Relaxed surfaces of RhGe (P213)

Miller indices refer to the conventional cell with roughly a = 4.9 Å. A slab's termination, or an adsorbate's site, needn't be the most stable one. Unless it was free, the lattice is the bulk crystal's, which may come from another functional.

A (302) slab (32 Ge and 32 Rh atoms), relaxed in r2SCAN:
64
Lattice="4.9057 0 0 0 17.6879 0 0 0 27.0444" pbc="T T F"
Ge 1.755 1.961 7.518
Rh 4.229 1.569 8.269
Ge 0.672 17.149 8.505
Rh 0.84 4.039 8.701
Ge 1.728 13.02 8.683
Ge 3.298 3.827 9.095
Rh 4.252 12.511 9.45
Rh 3.045 16.893 9.43
Ge 0.666 10.387 9.658
Ge 1.557 6.18 9.753
Rh 0.753 15.083 9.799
Rh 1.809 1.714 9.958
Ge 3.289 14.694 10.415
Ge 4.117 1.11 10.622
Rh 4.152 5.615 10.597
Rh 3.014 10.1 10.58
Rh 0.732 8.257 10.886
Ge 0.82 3.668 11.143
Rh 1.83 12.693 11.13
Ge 1.66 17.226 11.391
Ge 3.255 7.862 11.51
Ge 4.106 11.977 11.779
Rh 3.121 3.205 12.081
Rh 4.3 16.508 12.111
Rh 1.773 5.835 12.25
Ge 0.782 14.527 12.383
Ge 1.651 10.419 12.529
Rh 0.605 1.574 12.593
Ge 4.072 5.265 13.04
Rh 4.305 9.65 13.232
Rh 3.052 14.121 13.318
Ge 3.262 1.137 13.529
Ge 0.809 7.707 13.516
Rh 0.599 12.411 13.726
Rh 1.852 16.882 13.813
Ge 1.619 3.579 14.005
Rh 3.058 7.27 14.451
Ge 4.104 16.112 14.516
Ge 3.235 12.005 14.661
Rh 4.226 3.009 14.794
Rh 1.847 10.024 14.934
Rh 0.668 5.639 14.964
Ge 1.653 14.555 15.265
Ge 0.802 0.982 15.535
Ge 4.113 9.306 15.654
Ge 3.273 5.176 15.901
Rh 4.283 13.839 15.914
Rh 3.185 0.587 16.158
Rh 1.699 3.229 16.447
Ge 1.664 7.734 16.422
Rh 0.561 16.432 16.465
Ge 0.836 11.838 16.629
Rh 4.262 7.13 17.086
Rh 3.206 11.449 17.246
Ge 4.01 2.664 17.291
Ge 3.118 16.145 17.386
Rh 0.592 9.639 17.614
Rh 1.799 14.021 17.594
Ge 0.845 5.017 17.949
Rh 3.293 4.805 18.343
Ge 4.181 13.512 18.361
Ge 3.125 9.383 18.539
Rh 1.776 7.275 18.775
Ge 4.208 6.883 19.526

A (302) slab (32 Ge and 32 Rh atoms), relaxed in r2SCAN:
64
Lattice="4.9057 0 0 0 17.6879 0 0 0 26.133" pbc="T T F"
Ge 1.743 13.019 7.642
Ge 0.74 17.218 7.58
Rh 4.253 12.504 8.409
Rh 3.195 16.883 8.369
Ge 0.687 10.403 8.617
Rh 1.625 1.547 8.709
Ge 1.772 6.304 8.79
Rh 0.75 15.077 8.771
Ge 4.05 1.382 9.076
Ge 3.284 14.681 9.378
Rh 3.028 10.132 9.545
Rh 4.309 5.721 9.598
Ge 0.82 3.674 9.683
Rh 0.775 8.324 9.914
Rh 1.807 12.691 10.086
Ge 1.594 17.174 10.203
Ge 3.301 7.913 10.513
Ge 4.1 12.001 10.75
Rh 3.073 3.18 10.761
Rh 4.266 16.458 11.045
Rh 1.842 5.871 11.239
Rh 0.623 1.593 11.267
Ge 0.784 14.524 11.353
Ge 1.648 10.425 11.498
Ge 4.097 5.167 11.907
Ge 3.263 1.086 12.112
Rh 4.289 9.697 12.223
Rh 3.043 14.086 12.287
Ge 0.798 7.727 12.48
Rh 1.817 16.845 12.65
Ge 1.604 3.637 12.676
Rh 0.598 12.411 12.703
Rh 3.051 7.318 13.43
Rh 4.27 2.883 13.484
Ge 4.056 16.092 13.457
Ge 3.251 12.001 13.653
Rh 0.59 5.643 13.846
Rh 1.836 10.032 13.91
Ge 0.81 0.955 14.021
Ge 1.644 14.562 14.226
Ge 4.101 9.304 14.636
Ge 3.237 5.204 14.78
Rh 3.076 0.448 14.866
Rh 4.295 13.858 14.894
Rh 1.813 3.271 15.088
Ge 1.647 7.728 15.383
Rh 0.621 16.549 15.372
Ge 0.848 11.816 15.62
Ge 4.047 2.555 15.93
Rh 4.26 7.038 16.048
Rh 3.228 11.405 16.219
Rh 1.856 14.008 16.535
Ge 3.273 16.055 16.451
Rh 0.575 9.597 16.588
Ge 0.831 5.048 16.755
Ge 1.597 0.659 17.057
Ge 4.224 13.425 17.343
Rh 4.078 0.494 17.424
Rh 3.203 4.652 17.363
Ge 3.14 9.326 17.516
Rh 1.8 7.225 17.724
Rh 0.742 2.846 17.764
Ge 4.196 6.709 18.491
Ge 3.193 2.51 18.553

A (301) slab (28 Ge and 28 Rh atoms), relaxed in r2SCAN:
56
Lattice="4.9057 0 0 0 15.5133 0 0 0 25.4628" pbc="T T F"
Ge 1.806 2.781 7.468
Ge 0.723 11.499 7.8
Rh 0.846 5.028 8.167
Rh 4.284 2.481 8.336
Rh 1.613 13.732 8.406
Ge 3.309 4.89 8.624
Rh 3.172 11.345 8.627
Ge 1.559 7.351 8.699
Ge 4.04 13.652 8.815
Ge 0.783 0.505 8.873
Rh 0.723 9.617 9.371
Rh 4.145 7 9.644
Rh 1.84 3.02 9.923
Rh 3.061 0.335 9.983
Ge 3.255 9.411 10.089
Ge 1.639 12.126 10.343
Ge 0.807 5.219 10.608
Ge 4.129 2.571 10.711
Rh 0.626 14.416 10.886
Rh 1.758 7.591 11.211
Rh 4.32 11.619 11.28
Rh 3.114 5.027 11.592
Ge 1.654 1.298 11.782
Ge 3.26 14.193 11.81
Ge 0.784 9.761 11.967
Ge 4.078 7.258 12.092
Rh 0.59 3.59 12.515
Rh 4.305 0.773 12.684
Rh 1.853 12.413 12.779
Rh 3.042 9.596 12.948
Ge 1.625 5.928 13.371
Ge 3.236 3.426 13.496
Ge 4.106 11.888 13.681
Ge 0.807 14.507 13.653
Rh 0.661 8.16 13.87
Rh 1.867 1.567 14.183
Rh 4.211 5.595 14.252
Rh 3.079 14.284 14.577
Ge 1.676 10.616 14.751
Ge 3.26 7.968 14.855
Ge 4.092 1.06 15.12
Ge 0.802 3.775 15.374
Rh 4.293 10.166 15.54
Rh 0.609 12.852 15.48
Rh 1.692 6.187 15.819
Rh 3.176 3.569 16.092
Ge 3.236 12.681 16.589
Ge 1.587 15.048 16.648
Rh 0.719 1.842 16.836
Ge 4.012 5.836 16.764
Ge 0.856 8.297 16.839
Rh 1.832 10.705 17.127
Rh 4.066 14.967 17.056
Rh 3.299 8.158 17.296
Ge 3.176 1.688 17.662
Ge 4.258 10.405 17.995

A (320) slab (32 Ge and 32 Rh atoms), relaxed in r2SCAN:
64
Lattice="4.9057 0 0 0 17.6879 0 0 0 25.0035" pbc="T T F"
Ge 1.73 1.06 7.275
Ge 0.688 15.969 7.325
Rh 4.246 0.328 7.83
Rh 0.664 13.611 7.968
Rh 1.942 10.74 8.136
Ge 3.158 12.878 8.115
Rh 3.037 15.339 8.07
Ge 4.284 9.822 8.215
Ge 1.815 8.009 8.427
Ge 0.706 5.043 8.58
Rh 0.769 2.627 9.043
Rh 4.313 7.168 8.98
Rh 3.065 4.438 9.333
Ge 3.292 2.005 9.429
Rh 1.813 17.565 9.449
Ge 4.086 16.668 9.831
Ge 0.762 11.887 9.92
Ge 1.602 14.764 9.948
Rh 0.676 9.413 10.336
Rh 4.146 13.812 10.385
Rh 1.833 6.723 10.617
Rh 3.043 11.102 10.682
Ge 3.276 8.675 10.894
Ge 4.103 5.799 11.027
Ge 1.618 3.828 11.192
Ge 0.834 0.985 11.365
Rh 4.221 2.873 11.661
Rh 0.627 16.175 11.732
Rh 1.757 13.439 12.022
Rh 3.079 0.145 12.094
Ge 4.038 12.475 12.441
Ge 3.27 15.351 12.417
Ge 0.817 7.779 12.586
Ge 1.586 10.655 12.562
Rh 0.627 5.298 12.91
Rh 4.21 9.691 12.981
Rh 1.769 2.57 13.342
Rh 3.08 6.955 13.271
Ge 3.287 4.458 13.638
Ge 4.071 1.615 13.812
Ge 1.65 17.331 13.977
Ge 0.823 14.455 14.11
Rh 0.59 12.029 14.322
Rh 4.286 16.407 14.387
Rh 1.693 9.318 14.619
Rh 3.129 13.717 14.667
Ge 4.055 8.366 15.055
Ge 3.215 11.243 15.084
Ge 1.633 6.463 15.172
Ge 0.839 3.438 15.575
Rh 4.266 5.565 15.555
Rh 0.613 1.004 15.67
Rh 3.222 2.816 15.96
Rh 1.86 15.962 16.023
Ge 3.159 0.399 16.424
Ge 4.268 15.122 16.577
Ge 1.831 13.308 16.788
Rh 0.584 7.792 16.933
Ge 0.705 10.252 16.889
Rh 4.395 12.39 16.868
Rh 3.117 9.519 17.035
Rh 1.793 5.114 17.173
Ge 4.183 4.382 17.728
Ge 3.141 7.161 17.678

A (221) slab (28 Ge and 28 Rh atoms), relaxed in r2SCAN with the first 23 atoms held:
56
Lattice="6.9378 0 0 3.4689 10.4067 0 0 0 26.2542" pbc="T T F"
Rh 5.203 0.235 10.875
Ge 4.622 3.082 10.904
Ge 6.938 6.553 10.908
Rh 6.016 9.286 11.258
Rh 6.938 2.584 11.59
Ge 0.581 0.191 11.722
Rh 2.656 6.396 12.076
Ge 8.672 8.675 12.265
Ge 3.469 0.772 12.543
Rh 5.203 4.86 12.51
Ge 4.622 7.707 12.539
Rh 2.547 3.505 12.893
Rh 6.938 7.209 13.226
Ge 7.519 4.816 13.357
Rh 6.125 0.614 13.711
Ge 5.203 2.893 13.901
Rh 5.203 9.485 14.145
Ge 1.154 1.925 14.175
Ge 3.469 5.397 14.178
Rh 9.485 8.13 14.529
Rh 3.469 1.427 14.861
Ge 7.519 9.441 14.992
Rh 6.125 5.239 15.346
Rh 6.1 3.014 7.432
Ge 5.374 5.402 7.492
Ge 8.244 4.159 7.578
Rh 1.698 1.589 7.774
Rh 6.113 0.138 8.192
Ge 4.089 1.479 8.243
Rh 3.551 3.883 8.534
Ge 5.102 9.752 8.813
Rh 6.016 7.476 8.895
Ge 8.122 8.788 9.133
Rh 8.578 5.989 9.223
Ge 6.954 1.986 9.363
Rh 6.036 4.669 9.74
Ge 3.986 6.096 9.862
Rh 3.427 8.453 10.109
Rh 2.702 1.729 10.439
Ge 1.805 4.052 10.62
Ge 5.267 7.528 15.496
Ge 3.476 9.968 15.751
Rh 1.722 3.713 15.935
Ge 8.116 6.487 16.008
Rh 5.981 2.437 16.287
Rh 3.527 6.126 16.472
Ge 4.054 3.783 16.646
Rh 6.181 9.877 17.058
Ge 1.669 1.696 17.18
Rh 8.666 8.441 17.33
Ge 4.739 0.66 17.455
Ge 6.83 4.456 17.609
Rh 6.119 6.935 17.652
Rh 0.079 0.13 17.976
Ge 4.029 8.131 18.161
Ge 7.009 8.684 19.099

A (310) slab (28 Ge and 28 Rh atoms), relaxed in r2SCAN with the first 22 atoms held:
56
Lattice="4.9057 0 0 0 15.5133 0 0 0 24.9917" pbc="T T F"
Rh 4.331 5.381 10.38
Rh 1.878 9.356 10.429
Ge 4.09 8.273 10.536
Rh 0.575 12.047 10.744
Ge 0.816 14.482 11.052
Ge 3.269 11.115 11.308
Rh 3.028 13.55 11.616
Ge 1.637 1.811 11.824
Rh 4.331 0.727 11.932
Rh 1.878 4.702 11.98
Ge 4.09 3.619 12.087
Rh 0.575 7.393 12.295
Ge 0.816 9.828 12.603
Ge 3.269 6.461 12.859
Rh 3.028 8.896 13.168
Ge 1.637 12.67 13.375
Rh 1.878 0.048 13.531
Rh 4.331 11.587 13.483
Ge 4.09 14.478 13.639
Rh 0.575 2.739 13.846
Ge 0.816 5.174 14.155
Ge 3.269 1.807 14.411
Ge 1.835 0.234 7.27
Ge 4.336 2.114 7.466
Rh 1.963 2.924 7.512
Rh 4.272 15.028 7.649
Ge 3.241 5.033 7.992
Rh 0.754 5.789 7.973
Ge 0.717 8.243 7.97
Rh 3.077 7.45 8.531
Ge 1.811 11.13 8.661
Ge 4.211 12.817 8.747
Rh 4.321 10.168 8.918
Rh 1.903 13.83 8.903
Rh 0.804 1.143 9.413
Ge 0.864 3.64 9.526
Ge 3.288 0.23 9.754
Rh 3.119 2.688 10.08
Ge 1.664 6.451 10.235
Rh 3.132 4.288 14.616
Ge 1.645 7.971 14.902
Rh 4.297 6.963 15.046
Rh 1.769 10.842 14.958
Ge 4.091 9.834 15.183
Rh 0.638 13.453 15.454
Ge 0.805 0.372 15.922
Rh 3.234 15.126 15.924
Ge 3.21 12.703 16.097
Rh 4.427 2.434 16.427
Ge 1.839 3.366 16.547
Rh 1.837 6.064 16.473
Ge 4.269 5.136 16.792
Rh 0.597 8.819 16.895
Ge 0.679 11.301 17.178
Ge 3.13 8.016 17.421
Rh 3.133 10.509 17.354
